Relaxed structures from a DFT study of these cases:
- a Si dangling bond (backed by two Si and one O) with added F near the interface of La-doped HfO2/SiO2 on Si(001)
- a Si dangling bond (backed by two Si and one O) near the interface of La-doped HfO2/SiO2 on Si(001)

They can include metastable forms and reference structures, such as a clean host or a free molecule. Learned potentials proposed many of the starting structures, and made any amorphous part.

A periodic cell (FH3Hf29La4O128Si122), relaxed in r2SCAN:
287
Lattice="10.8885 0 0 0 10.8885 0 -0.2157 0.2866 38.3443" pbc="T T T"
Si 7.342 1.497 0.142
Si 3.546 9.487 0.285
Si 6.413 6.604 0.376
Si 9.248 3.967 0.459
Si 4.288 4.351 0.52
Si 1.637 7.017 0.456
Si 9.942 10.04 0.494
Si 0.68 0.964 0.606
Si 5.523 2.626 1.495
Si 5.304 8.344 1.527
Si 8.019 5.502 1.712
Si 10.872 8.213 1.65
Si 2.494 0.044 1.773
Si 8.245 0.093 1.793
Si 10.75 2.783 1.819
Si 2.766 5.528 1.857
Si 4.032 1.419 2.938
Si 6.72 4.054 3.04
Si 9.442 6.881 2.992
Si 6.727 9.603 2.962
Si 1.309 4.147 3.081
Si 4.078 6.983 3.108
Si 9.436 1.485 3.246
Si 1.252 9.536 3.166
Si 5.361 0.063 4.352
Si 2.694 2.77 4.384
Si 5.397 5.503 4.389
Si 10.802 5.525 4.391
Si 8.081 8.236 4.36
Si 10.811 0.057 4.497
Si 8.046 2.818 4.527
Si 2.662 8.234 4.496
Si 1.332 1.421 5.795
Si 6.679 1.409 5.799
Si 4.01 4.161 5.755
Si 9.462 4.185 5.802
Si 1.274 6.856 5.795
Si 6.767 6.854 5.761
Si 4.034 9.617 5.79
Si 9.42 9.577 5.783
Si 5.343 2.8 7.145
Si 10.826 2.797 7.128
Si 2.643 5.492 7.134
Si 5.389 8.222 7.119
Si 10.805 8.236 7.14
Si 8.072 10.939 7.135
Si 2.678 0.067 7.17
Si 8.114 5.53 7.17
Si 4.003 1.446 8.531
Si 9.444 1.422 8.477
Si 1.289 4.144 8.504
Si 6.731 4.147 8.501
Si 4.015 6.863 8.482
Si 9.468 6.893 8.526
Si 1.294 9.586 8.511
Si 6.731 9.585 8.503
Si 10.831 0.097 9.848
Si 5.394 0.085 9.856
Si 2.619 2.783 9.879
Si 8.064 2.753 9.859
Si -0.051 5.522 9.857
Si 5.37 5.511 9.861
Si 2.658 8.204 9.866
Si 8.093 8.244 9.869
Si 9.463 4.124 11.147
Si 3.999 4.132 11.208
Si 6.739 6.872 11.223
Si 4.034 9.606 11.177
Si 9.453 9.642 11.186
Si 1.273 1.444 11.275
Si 6.7 1.427 11.297
Si 1.316 6.836 11.264
Si 8.099 5.428 12.503
Si 10.815 8.28 12.508
Si 10.768 2.84 12.607
Si 2.672 5.418 12.637
Si 5.391 8.28 12.556
Si 2.704 10.952 12.56
Si 8.132 10.973 12.617
Si 5.261 2.78 12.652
Si 9.483 6.823 13.767
Si 6.697 4.147 13.92
Si 4.053 6.875 13.874
Si 1.3 9.635 13.871
Si 9.426 1.504 14.014
Si 6.769 9.61 13.967
Si 3.901 1.413 14.111
Si 1.293 4.054 14.079
Si 0.311 0.46 15.113
Si 0.226 5.845 15.146
Si 7.94 7.911 15.114
Si 2.483 8.048 15.131
Si 5.633 5.786 15.218
Si 5.617 0.296 15.302
Si 7.77 2.617 15.34
Si 1.98 2.167 15.44
O 1.35 6.957 15.58
O 6.797 6.874 15.677
O 6.695 1.445 15.776
H 5.027 5.219 16.449
O 8.882 8.371 16.374
H 10.794 10.847 16.444
O 3.183 8.576 16.509
O 10.468 5.436 16.581
O 8.22 3.411 16.698
O 5.048 10.473 16.661
O 2.026 2.351 17.108
Si 3.795 9.773 17.393
O 2.637 10.826 17.704
Si 8.907 8.315 17.976
Si 8.141 3.961 18.218
Si 10.519 5.629 18.166
Si 1.912 1.246 18.331
O 7.24 5.303 18.368
O 7.425 7.972 18.511
O 9.429 9.743 18.471
O 0.364 0.821 18.637
O 9.883 7.106 18.578
O 9.624 4.404 18.724
O 1.113 5.596 18.803
O 4.319 9.158 18.798
O 7.517 2.794 19.121
O 5.19 6.693 19.099
Si 6.812 6.625 19.207
Si 10.308 10.68 19.465
O 2.588 1.678 19.73
Si 4.276 7.845 19.771
O 5.734 0.966 19.903
O 2.803 7.216 20.044
Si 2.053 5.772 20.111
O 3.215 4.653 20.156
Si 6.567 2.271 20.313
O 0.334 9.567 20.261
O 9.375 0.578 20.486
O 5.589 3.55 20.702
O 7.289 6.67 20.748
O 2.885 9.876 20.891
O 5.112 8.458 21.041
Hf 4.761 10.592 21.087
O 0.585 3.095 21.25
Si 4.271 4.284 21.332
O 1.058 5.658 21.415
La 9.934 7.406 21.487
Si 1.418 9.774 21.498
O 9.486 4.997 21.571
Hf 2.119 1.948 21.674
O 7.456 2.088 21.662
O 8.469 9.179 21.652
Si 0.039 4.406 21.973
O 4.928 5.556 22.087
O 1.083 0.298 22.247
Hf 8.367 0.273 22.162
O 3.935 0.943 22.34
Hf 6.79 8.287 22.331
O 3.45 3.413 22.411
O 1.087 8.535 22.434
O 6.316 10.398 22.394
La 7.337 4.584 22.512
O 7.834 6.799 23.155
O 9.636 0.546 23.593
O -0.007 4.141 23.557
O 2.65 6.802 23.688
O 10.222 7.414 23.765
O 5.296 8.124 23.836
O 1.959 1.986 23.936
Hf 4.493 6.361 23.925
O 5.791 2.582 24.079
Hf 4.001 1.775 24.215
O 7.576 9.114 24.343
Hf 1.16 7.856 24.443
O 6.211 5.167 24.477
Hf 0.488 0.799 24.569
O 1.362 9.901 24.949
Hf 8.647 7.474 24.979
O 4.17 10.818 25.01
Hf 5.87 9.731 25.256
O 0.804 6.026 25.446
Hf 10.717 4.287 25.524
O 9 5.478 25.576
O 10.384 2.159 25.745
Hf 5.99 3.681 25.792
O 4.182 5.846 25.862
O 4.206 2.687 26.179
O 2.254 7.923 26.302
O 9.855 8.463 26.252
O 7.702 2.985 26.414
O 4.813 8.674 26.569
Hf 2.778 9.869 26.562
O 6.667 10.905 26.639
O 1.888 0.874 26.701
O 1.533 3.984 26.808
Hf 2.322 5.926 26.788
O 7.429 7.395 26.82
Hf 9.161 1.983 27.441
O 6.317 5.042 27.366
Hf 5.396 6.863 27.354
O 9.881 4.095 27.534
Hf 8.303 5.453 27.542
O 9.682 10.91 27.733
Hf 3.177 1.987 27.815
O 4.062 10.897 27.942
Hf 9.009 8.792 28.001
O 3.795 5.956 28.296
O 1.077 6.133 28.404
O 1.72 9.563 28.411
Hf 6.145 0.352 28.523
O 9.236 6.811 28.694
O -0.147 2.14 28.809
Hf 0.67 4.057 28.808
O 7.61 1.781 28.942
O 5.035 2.132 29.044
O 7.41 9.61 29.022
O 2.513 3.39 29.156
Hf 0.349 11.057 29.155
O 5.776 7.234 29.294
O 8.038 4.643 29.429
O 10.347 9.163 29.492
O 2.264 0.925 29.571
Hf 1.148 7.732 29.701
O 3.211 8.021 29.811
Hf 3.246 10.039 29.968
Hf 6.7 3.296 30.128
O 5.252 10.225 30.142
Hf 4.129 6.177 30.243
O 5.106 4.438 30.521
Hf 6.463 8.638 30.629
O -0.055 4.645 30.655
O 2.168 5.807 30.837
Hf 9.081 5.898 30.812
O 8.1 7.622 30.899
O -0.173 7.151 31.026
La 3.586 2.351 31.143
O -0.085 0.532 31.165
O 1.497 9.251 31.192
O 6.11 2.013 31.647
O 1.185 2.911 31.742
O 5.107 7.447 31.743
O 7.856 4.277 31.842
Si 1.341 4.692 31.797
O 3.351 10.893 31.86
La 9.764 8.971 31.993
Si 0.056 1.795 32.174
O 9.445 2.345 32.287
O 7.243 9.605 32.45
O 2.952 4.319 32.529
O 9.258 6.547 32.932
Si 8.486 3.394 33.055
Hf 2.289 9.7 33.059
O 0.668 5.242 33.152
Si 6.031 1.974 33.271
Si 4.63 7.447 33.31
O 3.095 7.933 33.356
O 4.823 3.046 33.611
O 0.533 1.338 33.681
O 4.8 5.873 33.741
O 5.765 0.469 33.803
Si 3.98 4.462 33.77
O 7.386 2.561 33.901
Si 10.148 5.612 33.87
O 0.302 9.733 33.872
Si 6.476 9.872 33.864
O 9.334 4.226 34.128
O 5.497 8.579 34.091
O 3.066 10.665 34.619
Si 0.05 11.095 34.768
O 3.248 4.458 35.182
O 7.408 9.899 35.201
O 9.43 0.55 35.252
O 10.511 6.192 35.329
Si 2.624 0.412 36.008
O 2.761 2.028 36.025
O 1.002 11.015 36.077
Si 8.252 10.823 36.225
Si 2.504 3.589 36.306
O 0.954 4.066 36.328
Si 0.096 5.412 36.658
O 7.255 0.98 37.02
O 3.471 10.646 37.242
F 6.873 7.45 37.387
O 9.06 9.974 37.355
O 9.696 4.985 37.518
O 0.966 6.48 37.483
H 0.827 1.812 37.641
O 3.169 3.955 37.713
O 8.02 3.118 38.203
O 5.101 5.767 38.235
O 2.412 8.478 38.233

A periodic cell (FH3Hf29La4O128Si122), relaxed in HSE06:
287
Lattice="10.8885 0 0 0 10.8885 0 -0.2157 0.2866 38.3443" pbc="T T T"
Si 7.344 1.495 0.161
Si 3.541 9.476 0.301
Si 6.413 6.599 0.393
Si 9.247 3.961 0.469
Si 4.294 4.346 0.541
Si 1.63 7.015 0.474
Si 9.937 10.035 0.523
Si 0.676 0.951 0.636
Si 5.529 2.619 1.51
Si 5.299 8.338 1.54
Si 8.022 5.497 1.723
Si 10.873 8.211 1.673
Si 2.495 0.034 1.79
Si 8.241 0.091 1.812
Si 10.745 2.776 1.833
Si 2.763 5.523 1.867
Si 4.033 1.414 2.946
Si 6.722 4.05 3.049
Si 9.442 6.877 3.003
Si 6.721 9.598 2.971
Si 1.306 4.141 3.089
Si 4.074 6.978 3.117
Si 1.252 9.532 3.181
Si 9.433 1.483 3.259
Si 5.359 0.059 4.357
Si 2.693 2.764 4.386
Si 5.397 5.498 4.391
Si 10.801 5.521 4.395
Si 8.078 8.233 4.363
Si 10.811 0.055 4.503
Si 8.043 2.815 4.536
Si 2.661 8.228 4.504
Si 1.332 1.418 5.796
Si 6.676 1.405 5.8
Si 4.009 4.158 5.752
Si 9.461 4.182 5.804
Si 1.272 6.85 5.796
Si 6.765 6.85 5.759
Si 4.032 9.614 5.792
Si 9.417 9.574 5.781
Si 5.34 2.797 7.139
Si 10.825 2.793 7.124
Si 2.642 5.487 7.129
Si 5.388 8.219 7.113
Si 10.803 8.234 7.134
Si 8.07 10.936 7.13
Si 2.677 0.064 7.166
Si 8.112 5.528 7.165
Si 4.002 1.444 8.522
Si 9.443 1.419 8.468
Si 1.288 4.141 8.495
Si 6.73 4.145 8.491
Si 4.014 6.86 8.472
Si 9.466 6.892 8.516
Si 1.292 9.583 8.501
Si 6.73 9.582 8.492
Si 5.394 0.084 9.839
Si 10.831 0.095 9.835
Si 8.063 2.75 9.844
Si -0.053 5.522 9.841
Si 5.37 5.509 9.846
Si 2.616 2.781 9.866
Si 2.656 8.201 9.851
Si 8.091 8.242 9.855
Si 9.462 4.123 11.125
Si 3.997 4.13 11.187
Si 1.314 6.833 11.246
Si 6.739 6.87 11.206
Si 4.033 9.605 11.154
Si 9.451 9.64 11.166
Si 1.271 1.442 11.258
Si 6.698 1.426 11.278
Si 8.1 5.426 12.48
Si 5.39 8.281 12.528
Si 10.812 8.277 12.484
Si 2.705 10.951 12.535
Si 5.257 2.777 12.627
Si 10.766 2.842 12.584
Si 2.671 5.417 12.611
Si 8.132 10.974 12.592
Si 9.484 6.82 13.744
Si 4.048 6.879 13.842
Si 1.297 9.636 13.837
Si 6.692 4.146 13.887
Si 6.768 9.61 13.935
Si 9.423 1.509 13.986
Si 1.296 4.053 14.047
Si 3.901 1.41 14.083
Si 0.313 0.467 15.073
Si 0.234 5.843 15.117
Si 7.932 7.909 15.079
Si 2.479 8.053 15.097
Si 5.626 5.785 15.178
Si 5.619 0.294 15.271
Si 7.764 2.619 15.309
Si 1.983 2.167 15.406
O 1.353 6.958 15.538
O 6.787 6.874 15.629
O 6.694 1.444 15.739
O 8.862 8.364 16.346
H 5.022 5.221 16.41
H -0.09 10.856 16.404
O 3.172 8.592 16.472
O 10.491 5.425 16.553
O 5.053 10.463 16.623
O 8.207 3.422 16.663
O 2.026 2.348 17.072
Si 3.798 9.775 17.36
O 2.66 10.842 17.678
Si 8.913 8.306 17.944
Si 10.522 5.625 18.135
Si 8.132 3.969 18.181
Si 1.916 1.25 18.3
O 7.24 5.312 18.352
O 9.451 9.73 18.425
O 9.887 7.099 18.538
O 7.441 7.974 18.506
O 0.373 0.805 18.596
O 9.616 4.407 18.687
O 1.11 5.594 18.783
O 4.316 9.156 18.763
O 7.497 2.803 19.075
O 5.2 6.706 19.083
Si 6.818 6.632 19.194
Si 10.314 10.671 19.424
O 2.568 1.686 19.707
Si 4.279 7.854 19.747
O 5.702 1.004 19.889
O 2.811 7.216 20.011
O 3.21 4.658 20.133
Si 2.053 5.778 20.084
O 0.329 9.568 20.244
Si 6.557 2.296 20.279
O 9.364 0.569 20.425
O 5.599 3.588 20.676
O 7.289 6.668 20.738
O 2.881 9.878 20.864
O 5.113 8.475 21.014
Hf 4.752 10.604 21.063
O 0.587 3.108 21.262
Si 4.268 4.299 21.306
O 1.061 5.673 21.389
La 9.942 7.421 21.5
Si 1.417 9.78 21.473
O 7.459 2.115 21.615
O 9.5 5.019 21.59
Hf 2.123 1.956 21.659
O 8.482 9.182 21.661
Si 0.054 4.426 21.977
Hf 8.366 0.292 22.107
O 4.905 5.573 22.065
O 1.079 0.302 22.217
O 3.918 0.92 22.345
Hf 6.787 8.312 22.33
O 6.334 10.411 22.328
O 3.469 3.403 22.374
La 7.325 4.633 22.445
O 1.088 8.549 22.418
O 7.82 6.81 23.155
O 9.622 0.577 23.547
O 0.031 4.173 23.56
O 2.647 6.816 23.695
O 10.215 7.457 23.764
O 5.291 8.13 23.826
O 1.958 1.98 23.914
Hf 4.486 6.366 23.918
O 5.793 2.485 24.104
Hf 3.992 1.735 24.229
O 7.553 9.114 24.343
O 6.167 5.104 24.422
Hf 1.159 7.88 24.437
Hf 0.463 0.81 24.525
Hf 8.643 7.486 24.981
O 1.341 9.929 24.952
O 4.168 10.789 25.033
Hf 5.869 9.711 25.295
O 0.791 6.059 25.449
Hf 10.722 4.308 25.524
O 9.001 5.491 25.579
O 10.396 2.161 25.736
Hf 6.013 3.638 25.764
O 4.177 5.894 25.86
O 4.219 2.68 26.186
O 2.232 7.952 26.295
O 9.822 8.483 26.262
O 7.727 2.975 26.411
O 4.807 8.658 26.591
Hf 2.772 9.886 26.577
O 1.928 0.881 26.726
O 6.667 10.882 26.671
O 1.522 4.031 26.801
Hf 2.316 5.961 26.784
O 7.419 7.388 26.817
O 6.318 5.03 27.326
Hf 9.18 1.984 27.446
Hf 5.395 6.848 27.361
O 9.885 4.098 27.536
Hf 8.299 5.448 27.539
Hf 3.218 1.97 27.841
O 9.689 10.915 27.764
Hf 9.012 8.792 28.024
O 4.078 10.878 27.97
O 3.79 5.965 28.297
O 1.087 6.149 28.412
O 1.732 9.566 28.441
Hf 6.16 0.335 28.555
O 9.226 6.808 28.696
O -0.128 2.145 28.804
Hf 0.689 4.064 28.798
O 7.615 1.784 28.948
O 5.044 2.111 29.073
O 2.522 3.378 29.149
O 7.417 9.597 29.05
Hf 0.357 11.064 29.179
O 5.778 7.216 29.309
O 8.024 4.649 29.428
O 10.359 9.162 29.506
O 2.279 0.923 29.592
Hf 1.156 7.739 29.72
O 3.213 8.014 29.848
Hf 3.254 10.037 29.988
Hf 6.702 3.292 30.142
Hf 4.131 6.169 30.246
O 5.262 10.201 30.165
O 5.101 4.424 30.523
O -0.045 4.635 30.653
Hf 6.468 8.614 30.652
O 2.178 5.775 30.848
Hf 9.091 5.892 30.807
O 8.112 7.615 30.915
O -0.17 7.142 31.027
O -0.089 0.538 31.179
La 3.582 2.357 31.157
O 1.498 9.252 31.214
O 6.1 2.015 31.66
O 1.185 2.903 31.759
O 7.866 4.27 31.839
Si 1.337 4.677 31.805
O 5.114 7.422 31.763
O 3.349 10.899 31.873
La 9.774 8.946 32.009
Si 0.054 1.793 32.194
O 9.449 2.349 32.31
O 7.267 9.586 32.475
O 2.947 4.301 32.554
O 9.273 6.554 32.94
Si 8.482 3.397 33.063
Hf 2.296 9.706 33.076
O 0.657 5.228 33.154
Si 6.03 1.968 33.282
Si 4.637 7.437 33.329
O 3.113 7.946 33.374
O 4.821 3.035 33.626
O 0.524 1.328 33.697
O 5.786 0.459 33.806
Si 3.977 4.449 33.79
O 4.788 5.864 33.764
O 7.38 2.568 33.905
Si 10.147 5.61 33.879
O 0.303 9.729 33.882
Si 6.493 9.86 33.881
O 9.315 4.239 34.137
O 5.515 8.567 34.1
O 3.06 10.677 34.637
Si 0.047 11.083 34.783
O 3.255 4.437 35.204
O 7.404 9.894 35.23
O 9.429 0.529 35.274
O 10.518 6.18 35.338
Si 2.616 0.407 36.029
O 2.751 2.021 36.066
O 0.998 11.008 36.09
Si 2.509 3.583 36.334
Si 8.252 10.815 36.252
O 0.966 4.072 36.359
Si 0.094 5.41 36.674
O 7.259 0.974 37.045
O 3.461 10.633 37.258
F 6.868 7.442 37.404
O 9.057 9.973 37.386
O 9.695 4.97 37.527
O 0.94 6.489 37.505
H 0.813 1.787 37.664
O 3.182 3.95 37.734
O 8.012 3.117 38.223
O 5.104 5.761 38.261
O 2.411 8.467 38.254
